Relaxed structures: Fm-3m Cu(111) on P42/mnm IrO2(110)

15 cells of Cu(111) on 4 of IrO2(110), with [13-4] along [1-12]; the film is strained by +0.1% and −3.6% in the plane and +1.2% along its normal. The learned potential PET-MAD placed the film on the substrate, for up to three pairs of terminations. DFT then relaxed up to 6 Å on each side of the interface, with the rest of the substrate held and the rest of the film rigid, and the same atoms of each slab alone.

The interface (Cu90Ir32O64), relaxed in r2SCAN+rVV10:
186
Lattice="6.3177 6.3217 0 -6.3177 6.3217 0 0 0 38.4" pbc="T T F"
O 0 0.019 7.367
O -3.159 6.34 7.367
O 0 6.34 7.367
O 3.158 6.34 7.367
O -1.579 1.975 8.479
O 1.579 1.975 8.479
O -1.579 4.38 8.474
O 1.58 4.38 8.474
Ir -4.738 6.339 8.514
Ir -1.579 6.339 8.514
Ir 1.58 6.339 8.514
Ir 4.739 6.339 8.514
O -1.579 8.297 8.479
O 1.579 8.297 8.479
O -1.579 10.702 8.474
O 1.58 10.702 8.474
Ir -3.159 3.179 8.6
Ir 0 3.179 8.6
Ir 3.159 3.179 8.6
Ir 0 9.5 8.6
O -0.001 0.012 9.765
O -3.16 6.334 9.765
O -0.001 6.334 9.765
O 3.158 6.334 9.765
O -0.001 3.142 10.517
O -3.159 9.464 10.517
O -0.001 9.464 10.517
O 3.158 9.464 10.517
Ir -1.58 3.159 11.715
Ir 1.579 3.159 11.715
O -4.738 5.105 11.703
O -1.579 5.105 11.703
O 1.58 5.105 11.703
O 4.739 5.105 11.703
Ir -6.317 6.32 11.71
Ir -3.159 6.32 11.71
Ir 0 6.32 11.71
Ir 3.159 6.32 11.71
O -4.739 7.533 11.711
O -1.58 7.533 11.711
O 1.579 7.533 11.711
O 4.738 7.533 11.711
Ir -1.58 9.48 11.715
Ir 1.579 9.48 11.715
O -3.159 3.161 12.935
O 0 3.161 12.935
O 3.159 3.161 12.935
O 0 9.483 12.935
O 0 0 13.677
O -3.159 6.322 13.677
O 0 6.322 13.677
O 3.159 6.322 13.677
O -1.58 1.937 14.889
O 1.579 1.937 14.889
Ir 0 3.15 14.875
O -1.58 4.36 14.882
O 1.58 4.36 14.882
Ir -4.739 6.307 14.902
Ir -1.581 6.308 14.903
Ir 1.58 6.309 14.904
Ir 4.74 6.307 14.903
O -1.579 8.259 14.889
O 1.579 8.259 14.888
Ir -3.158 9.471 14.875
Ir 0 9.473 14.875
Ir 3.158 9.472 14.875
O -1.58 10.682 14.878
O 1.579 10.682 14.877
O -3.162 6.286 16.117
O 0 6.286 16.117
O 3.162 6.286 16.118
O 0.001 12.608 16.115
O 0 3.15 16.807
O -3.155 9.473 16.809
O 0.001 9.487 16.813
O 3.155 9.476 16.809
Ir -1.579 3.093 17.998
Ir 1.579 3.087 18.001
O 1.578 7.498 18.043
Ir -1.579 9.436 18
Ir 1.58 9.44 18
O -4.733 5.055 18.144
O 4.732 5.054 18.147
O -4.739 7.475 18.102
O -1.577 7.495 18.051
O 4.739 7.479 18.092
O -1.574 5.044 18.164
O 1.575 5.042 18.172
Ir -3.149 6.275 18.172
Ir 0.001 6.282 18.157
Ir 3.15 6.277 18.169
Ir -0.001 12.591 18.178
O -0.003 2.982 19.227
O -3.156 9.304 19.245
O 0.001 9.343 19.296
O 3.159 9.313 19.253
Cu -1.223 5.763 20.526
Cu 1.361 5.764 20.491
Cu -2.542 7.82 20.631
Cu 0.061 7.786 20.607
Cu 2.678 7.813 20.622
Cu -1.134 1.51 20.737
Cu -3.74 5.755 20.677
Cu 3.89 5.758 20.652
Cu 0.075 12.082 20.721
Cu 1.301 1.507 20.775
Cu -2.471 3.705 20.927
Cu 2.613 3.716 20.938
Cu -1.174 9.996 20.895
Cu 1.319 9.99 20.892
Cu 0.071 3.743 20.955
Cu 0.074 6.309 22.631
Cu -2.446 6.335 22.714
Cu 2.591 6.329 22.69
Cu -4.978 6.344 22.81
Cu 5.121 6.346 22.794
Cu -3.71 8.443 22.832
Cu -1.187 8.422 22.774
Cu 1.333 8.419 22.769
Cu 3.857 8.438 22.817
Cu 0.071 2.134 22.863
Cu -3.747 4.248 22.899
Cu -1.213 4.247 22.913
Cu 1.35 4.245 22.917
Cu 3.894 4.249 22.902
Cu 0.076 10.571 22.902
Cu -1.181 6.98 24.838
Cu 1.329 6.978 24.832
Cu 0.07 0.675 24.899
Cu -1.201 2.781 24.928
Cu 1.343 2.782 24.932
Cu -2.466 4.903 24.922
Cu 0.071 4.9 24.917
Cu 2.61 4.902 24.92
Cu -3.704 6.993 24.883
Cu 3.848 6.991 24.874
Cu -2.441 9.098 24.913
Cu 0.074 9.09 24.903
Cu 2.588 9.095 24.91
Cu -1.184 11.225 24.935
Cu 1.332 11.224 24.938
Cu -1.191 1.354 26.986
Cu 1.336 1.355 26.986
Cu -2.455 3.462 26.986
Cu 0.073 3.462 26.986
Cu 2.6 3.462 26.986
Cu -3.718 5.569 26.986
Cu -1.191 5.569 26.986
Cu 1.336 5.569 26.986
Cu 3.863 5.569 26.986
Cu -2.455 7.676 26.986
Cu 0.073 7.676 26.986
Cu 2.6 7.676 26.986
Cu -1.191 9.783 26.986
Cu 1.336 9.783 26.986
Cu 0.073 11.891 26.986
Cu 0.069 2.026 29.037
Cu -3.722 4.134 29.037
Cu -1.195 4.134 29.037
Cu 1.332 4.134 29.037
Cu 3.86 4.134 29.037
Cu -4.985 6.241 29.037
Cu -2.458 6.241 29.037
Cu 0.069 6.241 29.037
Cu 2.596 6.241 29.037
Cu 5.123 6.241 29.037
Cu -3.722 8.348 29.037
Cu -1.195 8.348 29.037
Cu 1.332 8.348 29.037
Cu 3.86 8.348 29.037
Cu 0.069 10.456 29.037
Cu 0.07 0.596 31.09
Cu -1.193 2.703 31.09
Cu 1.334 2.703 31.09
Cu -2.457 4.81 31.09
Cu 0.07 4.81 31.09
Cu 2.597 4.81 31.09
Cu -3.72 6.917 31.09
Cu -1.193 6.917 31.09
Cu 1.334 6.917 31.09
Cu 3.861 6.917 31.09
Cu -2.457 9.025 31.09
Cu 0.07 9.025 31.09
Cu 2.597 9.025 31.09
Cu -1.193 11.132 31.09
Cu 1.334 11.132 31.09

The strained slab of Fm-3m Cu(111) alone (Cu90), relaxed in r2SCAN+rVV10:
90
Lattice="6.3177 6.3217 0 -6.3177 6.3217 0 0 0 24" pbc="T T F"
Cu -1.19 1.392 6.819
Cu 1.337 1.392 6.819
Cu -2.454 3.499 6.818
Cu 0.073 3.499 6.818
Cu 2.601 3.499 6.819
Cu -3.717 5.607 6.819
Cu -1.19 5.606 6.819
Cu 1.337 5.607 6.819
Cu 3.864 5.607 6.819
Cu -2.454 7.714 6.819
Cu 0.073 7.714 6.819
Cu 2.6 7.714 6.819
Cu -1.19 9.821 6.818
Cu 1.337 9.821 6.818
Cu 0.074 11.928 6.819
Cu 0.073 2.056 8.883
Cu -3.718 4.163 8.883
Cu -1.191 4.163 8.882
Cu 1.336 4.163 8.882
Cu 3.864 4.163 8.883
Cu -4.981 6.271 8.883
Cu -2.454 6.271 8.883
Cu 0.073 6.271 8.883
Cu 2.6 6.27 8.883
Cu 5.127 6.27 8.883
Cu -3.718 8.378 8.883
Cu -1.191 8.378 8.883
Cu 1.337 8.378 8.883
Cu 3.863 8.378 8.883
Cu 0.073 10.485 8.882
Cu 0.073 0.618 10.95
Cu -1.191 2.725 10.95
Cu 1.337 2.725 10.949
Cu -2.454 4.832 10.949
Cu 0.073 4.832 10.949
Cu 2.6 4.832 10.949
Cu -3.718 6.94 10.95
Cu 1.337 6.94 10.95
Cu 3.864 6.94 10.95
Cu -2.454 9.047 10.95
Cu 0.073 9.047 10.95
Cu 2.6 9.047 10.95
Cu -1.19 11.154 10.949
Cu 1.337 11.154 10.949
Cu -1.19 6.94 10.95
Cu -1.19 1.282 13.028
Cu -2.454 3.389 13.028
Cu 0.073 3.389 13.028
Cu 2.6 3.389 13.028
Cu -3.717 5.496 13.028
Cu -1.19 5.496 13.028
Cu 1.337 5.496 13.028
Cu 3.864 5.496 13.028
Cu -4.981 7.603 13.028
Cu -2.454 7.603 13.028
Cu 0.073 7.603 13.028
Cu 2.6 7.603 13.028
Cu -1.19 9.711 13.028
Cu 1.337 9.711 13.028
Cu 0.073 11.818 13.028
Cu 0.07 1.954 15.079
Cu -3.721 4.061 15.079
Cu -1.194 4.061 15.079
Cu 1.333 4.061 15.079
Cu 3.86 4.061 15.079
Cu -4.984 6.168 15.079
Cu -2.457 6.168 15.079
Cu 0.07 6.168 15.079
Cu 2.597 6.168 15.079
Cu 5.124 6.168 15.079
Cu -3.721 8.275 15.079
Cu -1.194 8.275 15.079
Cu 1.333 8.275 15.079
Cu 3.86 8.275 15.079
Cu 0.07 10.383 15.079
Cu 0.071 0.523 17.132
Cu -1.192 2.63 17.132
Cu 1.335 2.63 17.132
Cu -2.456 4.737 17.132
Cu 0.071 4.737 17.132
Cu 2.598 4.737 17.132
Cu -3.719 6.845 17.132
Cu -1.192 6.845 17.132
Cu 1.335 6.845 17.132
Cu 3.862 6.845 17.132
Cu -2.456 8.952 17.132
Cu 0.071 8.952 17.132
Cu 2.598 8.952 17.132
Cu -1.192 11.059 17.132
Cu 1.335 11.059 17.132
